Relaxed surfaces of HfAl17Ca48 (P-1)

Miller indices refer to the conventional cell with roughly a = 9.6 Å, b = 9.5 Å, c = 28.9 Å, alpha = 101.0°, beta = 99.0°, gamma = 119.8°. A slab's termination, or an adsorbate's site, needn't be the most stable one. Unless it was free, the lattice is the bulk crystal's, which may come from another functional.

A (001) slab (34 Al, 96 Ca and 2 Hf atoms), relaxed in r2SCAN with the first 78 atoms held:
132
Lattice="9.4893 0 0 -0.0381 16.6212 0 0 0 40.4642" pbc="T T F"
Ca 3.499 0.36 12.851
Ca 8.002 2.606 12.903
Ca 3.954 5.403 12.893
Ca 8.224 8.67 12.851
Ca 3.238 10.917 12.903
Ca 8.68 13.713 12.893
Al 0.364 5.593 13.637
Al 5.09 13.903 13.637
Hf 0.396 0.017 13.902
Hf 5.122 8.327 13.902
Al 5.154 2.751 14.167
Al 0.391 11.062 14.167
Ca 1.565 2.941 14.911
Ca 7.006 5.737 14.901
Ca 6.29 11.252 14.911
Ca 2.242 14.048 14.901
Ca 2.02 7.984 14.953
Ca 6.746 16.295 14.953
Ca 3.909 0.907 16.562
Ca 4.136 4.61 16.615
Ca 8.634 9.217 16.562
Ca 8.861 12.92 16.615
Ca 7.581 2.679 16.861
Ca 2.817 10.99 16.861
Ca 0.384 5.663 17.126
Ca 5.11 13.974 17.126
Ca 5.123 8.142 17.192
Ca 0.359 16.452 17.192
Al 6.652 5.552 18.444
Al 1.888 13.863 18.444
Al 1.839 2.79 18.45
Al 1.736 8.29 18.46
Al 6.565 11.101 18.45
Al 6.462 16.601 18.46
Ca 3.236 5.692 19.785
Ca 8.021 8.192 19.795
Ca 7.962 14.003 19.785
Ca 3.257 16.503 19.795
Ca 5.603 2.812 19.95
Ca 0.839 11.122 19.95
Ca 9.045 0.991 20.264
Ca 9.148 4.619 20.294
Ca 4.281 9.302 20.264
Ca 4.384 12.93 20.294
Ca 6.286 5.875 21.94
Ca 1.522 14.185 21.94
Ca 2.132 2.712 21.954
Ca 1.43 8.069 21.992
Ca 6.858 11.022 21.954
Ca 6.156 16.379 21.992
Al 8.021 2.788 22.733
Al 3.258 11.099 22.733
Al 3.273 5.545 22.946
Al 7.998 13.855 22.946
Al 8.021 8.301 23.18
Al 3.258 16.612 23.18
Ca 9.191 0.062 23.942
Ca 5.116 3.023 23.9
Ca 4.427 8.372 23.942
Ca 0.352 11.333 23.9
Ca 0.264 5.216 23.951
Ca 4.989 13.527 23.951
Ca 2.246 1.813 25.647
Ca 6.9 6.47 25.615
Ca 6.972 10.124 25.647
Ca 2.136 14.781 25.615
Ca 0.946 8.279 25.909
Ca 5.672 16.589 25.909
Ca 8.031 2.895 26.103
Ca 3.311 5.392 26.106
Ca 3.267 11.206 26.103
Ca 8.037 13.703 26.106
Al 0 0 27.447
Al 4.784 2.803 27.446
Al 9.431 5.507 27.448
Al 4.726 8.311 27.447
Al 0.02 11.114 27.446
Al 4.667 13.818 27.448
Ca 6.16 7.248 7.424
Ca 1.396 15.558 7.424
Ca 5.998 3.794 7.527
Ca 1.235 12.105 7.527
Ca 7.162 0.214 8.038
Ca 2.398 8.524 8.038
Ca 2.227 2.525 8.083
Ca 0.068 5.545 8.14
Ca 6.953 10.835 8.083
Ca 4.793 13.856 8.14
Al 3.608 5.509 9.237
Al 8.334 13.82 9.237
Al 3.801 0.037 9.372
Al 8.527 8.348 9.372
Al 8.346 2.821 9.466
Al 3.583 11.132 9.466
Ca 0.438 0.157 10.561
Ca 5.163 8.468 10.561
Ca 5.138 2.676 10.652
Ca 0.375 10.986 10.652
Ca 7.405 5.658 11.002
Ca 2.642 13.969 11.002
Ca 1.406 3.675 11.259
Ca 1.641 7.455 11.266
Ca 6.132 11.985 11.259
Ca 6.366 15.766 11.266
Ca 1.422 2.911 28.791
Ca 6.175 5.422 28.801
Ca 6.148 11.222 28.791
Ca 1.411 13.732 28.801
Ca 3.785 0.014 29.064
Ca 8.511 8.325 29.064
Ca 7.323 1.891 29.318
Ca 2.535 6.463 29.291
Ca 2.559 10.202 29.318
Ca 7.26 14.773 29.291
Ca 0.26 0.004 31.004
Ca 4.427 3.041 31.024
Ca 9.161 5.293 31.035
Ca 4.985 8.315 31.004
Ca 9.152 11.351 31.024
Ca 4.398 13.604 31.035
Al 6.154 0.008 31.603
Al 1.39 8.319 31.603
Al 1.417 2.788 31.963
Al 6.157 5.543 31.978
Al 6.142 11.099 31.963
Al 1.393 13.853 31.978
Ca 3.252 0.01 32.922
Ca 7.654 2.583 32.936
Ca 2.902 5.742 32.923
Ca 7.977 8.321 32.922
Ca 2.89 10.893 32.936
Ca 7.627 14.052 32.923

A (001) slab (34 Al, 96 Ca and 2 Hf atoms), relaxed in r2SCAN with the first 78 atoms held:
132
Lattice="9.4893 0 0 -0.0381 16.6212 0 0 0 40.4454" pbc="T T F"
Al 3.782 0.054 13
Al 8.356 2.792 13.017
Al 3.679 5.553 13.01
Al 8.508 8.364 13
Al 3.592 11.102 13.017
Al 8.405 13.864 13.01
Ca 0.395 0.202 14.268
Ca 5.134 2.681 14.334
Ca 5.121 8.513 14.268
Ca 0.371 10.991 14.334
Ca 7.427 5.664 14.599
Ca 2.664 13.975 14.599
Ca 1.383 3.734 14.846
Ca 6.108 12.045 14.846
Ca 1.61 7.437 14.899
Ca 6.336 15.748 14.899
Ca 3.499 0.36 16.507
Ca 3.954 5.403 16.55
Ca 8.224 8.67 16.507
Ca 8.68 13.713 16.55
Ca 8.002 2.606 16.56
Ca 3.238 10.917 16.56
Al 0.364 5.593 17.293
Al 5.09 13.903 17.293
Hf 0.396 0.017 17.559
Hf 5.122 8.327 17.559
Al 5.154 2.751 17.824
Al 0.391 11.062 17.824
Ca 1.565 2.941 18.567
Ca 7.006 5.737 18.557
Ca 2.02 7.984 18.61
Ca 6.29 11.252 18.567
Ca 2.242 14.048 18.557
Ca 6.746 16.295 18.61
Ca 3.909 0.907 20.218
Ca 8.634 9.217 20.218
Ca 4.136 4.61 20.271
Ca 8.861 12.92 20.271
Ca 7.581 2.679 20.518
Ca 2.817 10.99 20.518
Ca 0.384 5.663 20.783
Ca 5.123 8.142 20.849
Ca 5.11 13.974 20.783
Ca 0.359 16.452 20.849
Al 1.839 2.79 22.107
Al 6.652 5.552 22.1
Al 1.736 8.29 22.117
Al 6.565 11.101 22.107
Al 1.888 13.863 22.1
Al 6.462 16.601 22.117
Ca 3.236 5.692 23.442
Ca 7.962 14.003 23.442
Ca 8.021 8.192 23.451
Ca 3.257 16.503 23.451
Ca 5.603 2.812 23.606
Ca 0.839 11.122 23.606
Ca 9.045 0.991 23.92
Ca 4.281 9.302 23.92
Ca 9.148 4.619 23.951
Ca 4.384 12.93 23.951
Ca 2.132 2.712 25.611
Ca 6.286 5.875 25.597
Ca 1.43 8.069 25.648
Ca 6.858 11.022 25.611
Ca 1.522 14.185 25.597
Ca 6.156 16.379 25.648
Al 8.021 2.788 26.389
Al 3.258 11.099 26.389
Al 3.273 5.545 26.603
Al 7.998 13.855 26.603
Al 8.021 8.301 26.836
Al 3.258 16.612 26.836
Ca 9.191 0.062 27.598
Ca 5.116 3.023 27.556
Ca 0.264 5.216 27.607
Ca 4.427 8.372 27.598
Ca 0.352 11.333 27.556
Ca 4.989 13.527 27.607
Ca 5.533 2.978 7.51
Ca 0.443 5.55 7.538
Ca 5.52 8.136 7.532
Ca 0.769 11.288 7.51
Ca 5.169 13.861 7.538
Ca 0.756 16.447 7.532
Al 7.031 0.024 8.471
Al 2.281 2.774 8.494
Al 2.267 8.335 8.471
Al 7.007 11.084 8.494
Al 7.031 5.547 8.845
Al 2.267 13.858 8.845
Ca 4.029 0.269 9.418
Ca 8.758 2.526 9.437
Ca 3.429 5.56 9.448
Ca 8.755 8.579 9.418
Ca 3.995 10.836 9.437
Ca 8.154 13.871 9.448
Ca 5.848 3.664 11.125
Ca 5.904 7.388 11.149
Ca 1.085 11.974 11.125
Ca 1.14 15.699 11.149
Ca 9.39 5.549 11.429
Ca 4.626 13.86 11.429
Ca 6.998 0.141 11.655
Ca 2.274 2.658 11.671
Ca 2.234 8.452 11.655
Ca 7 10.969 11.671
Ca 2.227 1.838 29.257
Ca 6.885 6.448 29.265
Ca 6.952 10.148 29.257
Ca 2.121 14.758 29.265
Ca 0.97 8.282 29.516
Ca 5.695 16.593 29.516
Ca 8.034 2.895 29.799
Ca 3.27 5.415 29.821
Ca 3.27 11.205 29.799
Ca 7.996 13.726 29.821
Al 4.791 2.758 31
Al 0.027 11.069 31
Al 9.441 5.525 31.066
Al 4.677 13.836 31.066
Al 0.065 0.028 31.217
Al 4.791 8.339 31.217
Ca 3.659 0 32.389
Ca 1.484 3.042 32.396
Ca 5.997 5.334 32.429
Ca 8.385 8.31 32.389
Ca 6.209 11.353 32.396
Ca 1.233 13.645 32.429
Ca 7.156 1.749 32.926
Ca 2.392 10.059 32.926
Ca 2.311 6.596 33.036
Ca 7.037 14.907 33.036

A (10-3) slab (34 Al, 96 Ca and 2 Hf atoms), relaxed in r2SCAN with the first 60 atoms held:
132
Lattice="9.4893 0 0 0.8311 31.7654 0 0 0 30.0184" pbc="T T F"
Ca 9.148 3.688 12.053
Ca 6.374 14.276 12.095
Ca 3.382 24.902 12.078
Ca 7.581 7.629 12.191
Ca 4.679 18.16 12.24
Ca 1.777 28.754 12.241
Ca 6.286 1.629 12.264
Ca 3.499 12.26 12.307
Ca 10.019 22.828 12.278
Ca 3.236 3.562 13.234
Ca 0.395 14.252 13.342
Ca 6.971 24.757 13.254
Ca 5.258 30.383 13.349
Ca 1.565 9.155 13.433
Ca 8.15 19.817 13.372
Al 5.154 9.889 13.659
Al 2.261 20.521 13.713
Al 8.852 31.07 13.686
Al 6.652 4.779 13.815
Al 3.782 15.411 13.877
Al 0.851 25.963 13.857
Ca 4.136 6.831 13.966
Ca 1.238 17.477 13.956
Ca 7.803 28.014 13.952
Ca 1.43 0.439 14.108
Ca 5.166 21.639 14.123
Ca 8.002 11.042 14.196
Ca 0.384 5.845 14.597
Ca 4.098 27.06 14.637
Ca 6.987 16.498 14.658
Ca 8.021 2.248 15.361
Ca 5.134 12.901 15.421
Ca 2.252 23.451 15.382
Ca 7.006 7.704 15.823
Ca 4.088 18.307 15.91
Ca 1.183 28.872 15.896
Ca 4.281 1.268 16.062
Al 1.736 3.335 16.141
Ca 1.383 11.915 16.052
Ca 8.036 22.497 16.066
Al 8.356 13.967 16.204
Al 5.498 24.549 16.162
Al 6.987 19.442 16.332
Al 4.089 29.99 16.305
Al 0.364 8.857 16.359
Ca 3.954 9.591 16.586
Ca 7.689 30.694 16.646
Ca 5.123 4.494 16.677
Ca 1.091 20.128 16.67
Ca 2.282 15.184 16.785
Ca 8.868 25.754 16.764
Ca 2.02 6.486 17.711
Ca 5.82 27.684 17.74
Ca 0.839 0.586 17.778
Ca 7.427 11.117 17.827
Ca 8.722 17.117 17.755
Ca 4.572 21.758 17.777
Ca 8.634 4.47 17.923
Ca 2.967 25.609 17.94
Ca 5.86 15.058 17.966
Ca 6.258 10.623 7.649
Ca 3.049 21.095 7.65
Ca 9.638 31.622 7.621
Ca 2.531 12.041 8.694
Ca 5.294 1.442 8.809
Ca 8.468 5.467 8.77
Ca 9.025 22.587 8.82
Ca 5.773 16.188 8.878
Ca 2.899 26.733 8.851
Al 6.652 7.953 9.255
Al 3.837 18.565 9.304
Al 0.956 29.109 9.29
Al 8.141 2.437 9.355
Al 5.348 13.149 9.355
Al 2.352 23.691 9.383
Ca 1.936 3.193 9.546
Ca 0.237 8.821 9.504
Ca 8.621 13.927 9.467
Ca 5.68 24.362 9.578
Ca 3.959 30.13 9.649
Ca 6.845 19.571 9.674
Ca 3.818 8.699 10.537
Ca 1.015 19.132 10.521
Ca 9.177 26.179 10.534
Ca 7.619 29.734 10.516
Ca 5.31 5.108 10.583
Ca 2.581 15.493 10.555
Ca 0.145 0.187 10.924
Ca 3.849 21.395 10.947
Ca 6.717 10.8 10.95
Hf 0.474 11.558 11.345
Al 3.295 0.976 11.414
Al 7.026 22.179 11.438
Al 1.816 6.138 11.474
Al 8.297 16.883 11.524
Al 5.457 27.378 11.462
Al 6.71 1.864 18.494
Al 3.704 12.608 18.544
Al 2.224 17.77 18.605
Al 0.893 23.133 18.557
Al 8.813 28.333 18.581
Hf 5.045 7.189 18.675
Ca 8.291 7.946 19.068
Ca 5.374 18.559 19.095
Ca 2.501 29.116 19.072
Ca 9.697 13.638 19.436
Ca 2.939 3.253 19.463
Ca 1.701 10.046 19.481
Ca 8.22 20.777 19.502
Ca 6.662 24.332 19.485
Ca 5.334 31.379 19.497
Ca 8.994 30.942 20.345
Ca 2.391 20.381 20.37
Ca 10.159 26.149 20.441
Ca 5.281 9.927 20.515
Ca 3.582 15.549 20.473
Ca 6.387 4.821 20.552
Al 3.998 26.821 20.636
Al 1.682 0.182 20.715
Al 0.169 5.598 20.664
Al 6.868 16.309 20.663
Al 5.394 21.402 20.728
Al 8.356 10.795 20.764
Ca 9.236 2.559 21.142
Ca 6.538 13.28 21.25
Ca 9.715 17.304 21.21
Ca 3.451 23.779 21.167
Ca 6.814 27.924 21.198
Ca 2.986 6.705 21.324
Ca 8.747 8.125 22.37
Ca 6.206 18.892 22.397
Ca 3.302 29.418 22.369
